Monoclinic NbV3As4Te4 from first principles

NbV3As4Te4 was modelled from NbAsTe (Immm; itself a constructed crystal) by replacing 75% of the Nb by V in an ordered pattern.

How was it computed?
VASP relaxed the cell in r2SCAN, with PBE PAW potentials (V_sv, As, Nb_sv, Te), a 500 eV cutoff, Gaussian smearing of 0.1 eV. A copy was also relaxed with PBEsol (Quantum ESPRESSO) and the machine-learned potential PET-OMat-S.

Computing times, on virtual CPUs of a shared AMD EPYC server
Method | k-points | One run
r2SCAN (VASP) | 5×5×5 | not given
PBEsol (Quantum ESPRESSO) | 5×5×5 | 4.3 min on 16 CPUs
HSE06 (VASP) | 3×3×3 | not given
PET-OMat-S | n/a | under 1 s on 1 CPU
PBEsol+DMFT (w2dynamics) | 6×6×6 | not given
One run is the wall time to compute the 12-atom cell from scratch, at fixed geometry with those k-points, plus any analysis of its bands, orbitals and charges, which differs between methods. DMFT's k-points and times are for primitive cells, which can have fewer atoms, and one run covers its bands and all the iterations of its loop.

r2SCAN tends to overstate a metal's moments. The density of states is a broadened average over interpolated bands, and can be 20% or more from the value at the Fermi level itself. The spins were started parallel, and another order may lie lower.

Where are the atoms?
The crystal is monoclinic, C2 (No. 5), with a = 6.479 Å, b = 12.467 Å, c = 6.484 Å, β = 111.7°. Its sites are As 4c (0.362, 0.4984, 0.128), 4c (0.127, 0.4982, 0.363); V 2b (0, 0.8789, 1/2), 2a (0, 0.3815, 0), 2a (0, 0.6212, 0); Nb 2b (0, 0.1176, 1/2); Te 4c (0.249, 0.2102, 0.250), 4c (0.246, 0.7935, 0.245).

What does the calculation predict?
Property | r2SCAN | PBEsol | PET-OMat-S
Formation energy (eV/atom) | −0.392 | −0.358 | −0.360
Spin moment per atom (μB) | 0.30 | 0.22 | n/a
Volume per atom (Å³) | 20.27 | 19.16 | 19.64
Bulk modulus (GPa) | n/a | n/a | 84
Density of states within 0.4 eV of E_F (states/eV per atom) | 0.51 | 0.78 | n/a

It has no band gap in r2SCAN, and the states at the Fermi level are mainly V d. Dynamical mean-field theory (PBEsol+DMFT in w2dynamics; U = 3 eV and J = 0.48 eV on Nb d; U = 4.9 eV and J = 0.64 eV on V d; a static U of 2 eV on As p and 2 eV on Te p) describes the paramagnet at 600 K. Such results depend on U and J, and some true Mott insulators stay metals. The paramagnet is a metal whose quasiparticles are damped, so its mass enhancement is rough. It has a mass enhancement of 1.9 and unscreened d moments of up to 1.2 μB.

What is known of its stability?
At 0 K, PET-OMat-S finds no imaginary vibration in a supercell of 48 atoms. Its r2SCAN energy of mixing from NbAsTe and VAsTe in the Immm structure is −6 meV/atom.